Relaxed surfaces of N2S3O5 (P21/c)

Miller indices refer to the conventional cell with roughly a = 8.2 Å, b = 10.0 Å, c = 7.8 Å, beta = 112.4°. A slab's termination, or an adsorbate's site, needn't be the most stable one. Unless it was free, the lattice is the bulk crystal's, which may come from another functional.

A (021) slab (24 N, 60 O and 36 S atoms), relaxed in r2SCAN+rVV10 with the first 65 atoms held:
120
Lattice="8.1184 0 0 -2.2846 17.077 0 0 0 29.4146" pbc="T T F"
O -0.582 5.208 11.526
S 3.187 1.698 11.78
O 0.876 9.674 11.806
O 3.369 9.846 11.947
S 2.198 10.646 11.869
O 4.749 12.665 12.022
S 5.92 11.865 12.1
S 7.216 3.736 12.189
O -0.876 12.838 12.163
O 2.867 0.227 12.443
O 0.374 0.3 12.654
O 5.896 3.881 12.677
O -0.763 8.139 12.661
O 0.17 3.372 13.046
O 1.628 7.619 13.014
S 0.556 8.548 12.963
N 3.189 2.681 13.084
O 6.144 10.947 13.155
N 1.982 11.413 13.3
N 3.441 15.748 13.395
S -0.74 17.031 13.379
S 3.953 5.983 13.465
S 2.707 14.396 13.553
N 4.647 7.347 13.65
O -0.516 15.726 13.882
O 5.717 1.061 14.1
N 0.555 9.439 14.332
S 2.495 2.391 14.43
S 1.248 10.804 14.518
N 1.761 1.038 14.588
S 3.656 16.833 14.604
N 3.219 5.374 14.682
O 7.175 5.84 14.827
O 5.032 13.415 14.937
N 2.013 14.106 14.898
S 4.646 8.239 15.019
O 3.573 9.168 14.969
O 5.965 8.648 15.321
O -0.695 12.906 15.306
O 4.828 16.487 15.329
O 2.335 16.56 15.539
O 6.078 3.949 15.82
S 6.104 13.051 15.793
S 7.4 4.921 15.883
O 0.453 4.122 15.961
O 1.832 6.941 16.035
S 3.003 6.141 16.113
O 4.325 7.113 16.176
S 2.014 15.089 16.203
O 5.784 11.579 16.457
O 4.438 2.415 16.675
O 3.29 11.653 16.667
O 0.695 15.233 16.691
O 6.83 1.894 17.027
S 5.757 2.824 16.977
N 6.105 14.034 17.098
O 3.087 14.725 17.059
O 3.228 5.222 17.169
N 7.184 5.688 17.314
N 0.524 10.024 17.409
S 4.462 11.307 17.392
S 1.036 0.259 17.478
S -0.21 8.672 17.566
N 1.73 1.623 17.664
O 4.686 10.001 17.896
O 7.353 0.31 6.882
O 3.887 15.478 7.762
O -1.736 15.551 7.92
S 5.245 16.395 7.876
O 2.172 13.975 8.526
O 4.541 13.369 8.934
S 3.494 14.327 8.872
N 7.327 0.033 9.343
N 0.542 4.401 9.386
S -0.2 3.06 9.545
S -1.22 11.718 9.473
N -0.522 13.077 9.647
O 0.563 6.785 10.103
N 3.475 15.19 10.268
S 4.237 16.507 10.515
S 0.755 5.482 10.613
N 6.138 11.099 10.663
O 1.965 11.565 10.815
O 2.112 2.053 10.921
N 7.203 2.758 10.879
S -0.549 13.964 11.016
O -1.626 14.887 10.958
O 4.503 1.555 11.279
O 1.914 5.1 11.338
O 0.765 14.39 11.324
O 0.427 12.426 18.064
N 5.754 3.712 18.342
S 5.421 13.727 18.443
S 6.453 5.068 18.529
S 0.697 11.14 18.595
N 4.678 12.386 18.609
N -2.013 16.74 18.68
O 2.142 7.702 18.938
N -0.912 8.389 18.91
S 1.749 2.506 19.047
O 0.703 3.467 18.989
O 1.867 10.86 19.347
O 3.079 2.867 19.353
O 4.493 7.071 19.393
O -0.635 10.85 19.526
S 3.163 7.281 19.828
O 7.015 1.251 20.037
S 0.052 0.433 20.12
O 1.389 1.38 20.19
S -0.912 9.382 20.21
O 2.749 5.84 20.496
O 0.258 6.033 20.653
O 5.898 9.492 20.73
O 0.193 9.059 21.044
N 3.19 8.275 21.129
O -2.036 16.566 21.154
S 1.395 5.625 21.401
O 1.541 4.325 21.929
S 2.43 8.021 22.442
N 1.626 6.718 22.614

A (111) slab (24 N, 60 O and 36 S atoms), relaxed in r2SCAN+rVV10:
120
Lattice="12.7285 0 0 -5.6901 11.0053 0 0 0 25.6867" pbc="T T F"
O 0.243 4.724 6.66
O 7.105 6.256 6.821
O 8.709 1.594 7.573
O 1.221 0.531 7.768
O 6.562 4.113 7.774
S 0.647 5.165 7.942
N -2.118 10.744 7.929
N 4.538 10.65 7.909
O -1.134 2.477 8.091
S 6.991 5.659 8.097
S 4.562 9.127 8.139
S -1.762 9.254 8.063
O 5.574 1.961 8.191
O 1.879 5.833 8.159
S 9.108 0.659 8.552
N -0.569 6.055 8.6
S 2.312 0.49 8.669
O 7.626 8.761 8.699
O 2.106 10.671 8.689
N 5.645 6.243 8.834
S 6.066 3.055 8.934
N -2.661 8.356 8.946
N 3.389 8.473 8.904
O 0.737 3.886 8.973
O 8.069 5.657 9.028
O 0.925 8.64 9.17
O 2.792 1.64 9.338
S -0.571 2.946 9.302
N 4.808 3.857 9.614
S 4.614 5.386 9.602
S -1.641 5.534 9.582
S -4.054 8.878 9.649
S 2.126 9.285 9.556
O 9.532 1.034 9.856
O 7.093 2.911 9.906
O -3.721 10.459 9.908
N -1.597 4.039 9.975
O -0.099 2.08 10.321
O 5.566 9.634 10.78
O -0.565 10.998 10.761
O 2.404 9.579 10.917
O -4.141 8.338 10.955
O 1.121 6.265 11.357
N 2.633 4.342 11.804
O 6.463 5.383 11.766
O -1 8.873 11.788
N 8.796 4.543 11.982
O 4.15 7.27 12.026
S 2.665 2.831 12.133
S 9.093 3.033 12.059
S 5.869 10.04 12.106
S -0.646 10.452 12.067
O -1.879 6.696 12.303
S 1.53 5.394 12.399
O 7.08 10.701 12.416
O 0.22 4.428 12.613
O 5.699 2.6 12.69
S 7.538 5.303 12.69
N 4.611 10.888 12.711
N -2.019 10.985 12.782
N 8.142 2.154 12.905
N 1.512 2.251 12.975
S -1.415 7.837 12.997
O 0.424 10.539 12.997
O 5.903 8.711 13.074
O -0.957 2.438 13.27
S 4.593 7.745 13.288
O 8.002 6.444 13.383
S 6.769 2.687 13.619
S 0.254 3.099 13.58
S -2.97 10.106 13.628
S 3.458 10.308 13.554
O 1.973 5.87 13.661
N -2.673 8.596 13.705
O 7.123 4.266 13.899
O -0.34 7.756 13.921
N 3.49 8.797 13.883
O 5.002 6.874 14.329
O -2.464 4.801 14.732
O 3.719 3.56 14.77
O 6.688 2.141 14.925
O 0.557 3.505 14.907
O 11.912 0.054 15.365
N 7.72 9.1 15.712
O 2.281 1.1 15.831
O 9.844 2.68 15.779
O -0.97 10.228 15.78
S 10.177 4.261 16.038
S 3.997 3.854 16.131
S 7.764 7.605 16.105
S 1.509 7.754 16.085
N 1.315 9.283 16.073
O 9.021 0.494 16.348
S 6.694 10.193 16.384
O 5.198 4.5 16.516
N 8.784 4.784 16.741
O -1.946 7.483 16.659
O 5.386 9.253 16.713
N 2.734 4.666 16.783
S 0.057 10.084 16.752
N 0.478 6.896 16.852
S 9.501 1.644 17.017
O 4.017 2.469 16.998
O -1.503 4.378 16.987
S 2.705 1.475 17.135
N 6.692 7.085 17.087
O 6.239 0.173 17.496
S 1.561 4.012 17.548
O 4.244 7.306 17.527
S 7.885 3.885 17.624
S -0.868 7.481 17.59
O -5.471 10.662 17.596
S 5.476 7.974 17.744
N 8.241 2.396 17.758
N 1.585 2.489 17.777
O 10.592 1.603 17.919
O -0.439 9.026 17.913
O 3.105 0.54 18.114
O -0.982 6.884 18.866
O 5.88 8.415 19.027

A (100) slab (16 N, 40 O and 24 S atoms), relaxed in r2SCAN+rVV10:
80
Lattice="7.5755 0 0 0 9.8034 0 0 0 27.7298" pbc="T T F"
O 2.896 1.189 6.701
O 6.683 3.712 6.701
O 0.688 1.046 7.658
O 4.476 3.856 7.658
S 2.288 0.738 7.891
S 6.076 4.164 7.891
N 6.11 5.81 7.901
N 2.322 8.895 7.901
O 5.89 0.785 7.96
O 2.102 4.117 7.96
S 4.91 6.723 8.232
S 1.122 7.982 8.232
N 3.545 6.062 8.523
N 7.333 8.643 8.523
S 7.088 0.463 8.637
S 3.301 4.439 8.637
O 2.669 1.214 9.174
O 6.457 3.688 9.174
O 7.343 0.864 9.976
O 3.556 4.038 9.976
O 0.908 5.746 10.343
O 4.696 8.959 10.343
O 5.572 6.159 10.971
O 1.785 8.546 10.971
S 1.087 5.343 11.693
S 4.875 9.362 11.693
N 4.605 1.17 11.807
N 0.817 3.731 11.807
S 3.211 1.811 12.008
S 6.999 3.09 12.008
N 2.014 0.87 12.244
N 5.802 4.031 12.244
S 5.864 5.663 12.269
S 2.076 9.042 12.269
O 2.249 5.67 12.436
O 6.037 9.035 12.436
O 7.447 5.954 12.609
O 3.659 8.751 12.609
O 5.192 6.148 13.415
O 1.404 8.557 13.415
O 7.495 1.246 14.315
O 3.707 3.655 14.315
O 5.24 1.053 15.121
O 1.452 3.849 15.121
O 2.862 0.768 15.294
O 6.65 4.133 15.294
S 6.823 0.762 15.461
S 3.035 4.14 15.461
N 3.097 5.772 15.486
N 6.885 8.933 15.486
S 1.9 6.713 15.722
S 5.688 7.992 15.722
N 0.506 6.072 15.923
N 4.294 8.633 15.923
S 4.024 0.441 16.037
S 0.236 4.461 16.037
O 7.114 1.258 16.759
O 3.327 3.644 16.759
O 4.203 0.844 17.387
O 0.415 4.058 17.387
O 5.343 5.766 17.754
O 1.556 8.939 17.754
O 2.442 6.115 18.556
O 6.23 8.59 18.556
S 5.598 5.365 19.093
S 1.811 9.34 19.093
N 1.566 1.161 19.207
N 5.354 3.741 19.207
S 0.201 1.822 19.498
S 3.989 3.08 19.498
N 6.577 0.909 19.828
N 2.789 3.993 19.828
S 2.823 5.64 19.839
O 6.797 5.687 19.77
O 3.01 9.019 19.77
S 6.611 9.065 19.839
O 4.423 5.947 20.071
O 0.635 8.758 20.071
O 2.216 6.091 21.029
O 6.003 8.614 21.029

A (110) slab (16 N, 40 O and 24 S atoms), relaxed in r2SCAN+rVV10:
80
Lattice="7.5755 0 0 -3.1259 12.3387 0 0 0 24.7628" pbc="T T F"
S 1.853 11.118 6.825
S 3.102 4.917 6.913
O 4.738 1.92 6.981
N 4.538 4.39 7.132
N 3.05 10.184 7.099
O 3.614 7.786 7.365
N 0.472 10.765 7.409
N 1.925 4.17 7.562
O 1.801 1.701 7.784
S 4.858 2.98 7.919
O 1.403 8.467 8.019
O -0.975 8.846 8.079
S 2.993 8.855 8.059
S 0.208 9.522 8.454
S 2.045 2.867 8.551
O 6.008 3.148 8.729
O 3.636 2.909 8.999
O -0.067 5.851 8.967
O -2.217 11.494 9.114
O 2.451 12.278 9.315
O 3.362 9.201 9.384
O 5.254 6.186 9.74
O 1.37 3.141 9.763
O 0.452 9.98 9.776
O 2.882 6.012 10.026
S -0.729 6.153 10.175
S -2.041 12.002 10.425
S 5.865 0.306 10.658
O 2.247 0.372 10.822
O -0.129 0.721 10.771
S 4.035 6.22 10.828
O -0.44 7.328 10.92
N -0.664 4.866 11.181
O 5.196 1.385 11.279
N -2.33 10.806 11.509
N 2.651 11.318 11.608
N 4.319 4.866 11.705
O 4.175 7.355 11.671
S 5.719 4.248 11.934
S 3.838 10.426 12.024
S 1.935 3.223 12.738
S 0.055 9.401 12.829
O 1.598 6.294 13.092
N 1.454 8.783 13.058
N 3.122 2.331 13.155
N 0.528 2.843 13.254
O 0.577 12.264 13.483
N -1.138 8.783 13.582
O -1.363 6.321 13.843
O 6.652 0.938 13.941
S 1.738 7.429 13.934
O 1.453 0.589 13.992
S 3.034 1.005 14.105
S 0.238 1.646 14.338
S -1.073 7.496 14.588
O 2.891 7.637 14.737
O 5.321 3.669 14.987
O 0.519 7.463 15.023
O 4.403 10.508 15
O 3.322 1.371 15.447
O 2.411 4.448 15.379
O 0.415 2.155 15.649
O -1.735 7.798 15.796
O 2.137 10.74 15.764
O -0.235 10.501 16.034
S 3.729 10.782 16.212
S 5.566 4.127 16.309
O -0.827 4.802 16.683
S 2.78 4.794 16.704
O 4.37 5.182 16.743
S 0.915 10.669 16.843
O 3.972 11.948 16.979
N 3.849 9.479 17.2
N 5.301 2.884 17.353
O 2.159 5.862 17.397
N 1.235 9.259 17.631
N 2.723 3.465 17.664
S 2.671 8.732 17.85
O 1.035 11.729 17.782
S 3.92 2.531 17.938
